Relaxed structures from a DFT study of gaseous InMe(O2CH); name: (formato)(methyl)indium

They can include metastable forms and fragments. An ion may have rearranged or come apart. Learned potentials proposed many of the starting structures.

The neutral form of InMe(O2CH) (2 C, 4 H, 1 In and 2 O atoms, doublet), relaxed in ωB97X-D3(BJ):
9
pbc="F F F"
In -0.628 0.034 1.13
C -0.353 1.787 -0.137
H -1.25 2.403 -0.139
H 0.494 2.36 0.243
H -0.139 1.417 -1.141
O -0.73 -1.777 -0.242
C 0.482 -2.024 -0.002
O 1.17 -1.312 0.777
H 0.955 -2.887 -0.49

The cation of InMe(O2CH) (2 C, 4 H, 1 In and 2 O atoms, charge +1, singlet), relaxed in ωB97X-D3(BJ):
9
pbc="F F F"
In -0.008 0.036 -0.002
C -0.41 2.081 -0.141
H -1.418 2.249 0.237
H 0.329 2.611 0.457
H -0.34 2.365 -1.19
O -0.63 -1.973 -0.315
C 0.472 -2.385 0.164
O 1.322 -1.529 0.556
H 0.684 -3.455 0.234

The anion of InMe(O2CH) (2 C, 4 H, 1 In and 2 O atoms, charge -1, singlet), relaxed in ωB97X-D3(BJ):
9
pbc="F F F"
In -0.78 0.144 1.537
C -0.322 1.64 -0.102
H -1.189 2.282 -0.312
H 0.509 2.29 0.204
H -0.035 1.125 -1.026
O -0.777 -1.714 -0.23
C 0.457 -1.874 -0.079
O 1.193 -1.231 0.706
H 0.945 -2.662 -0.698
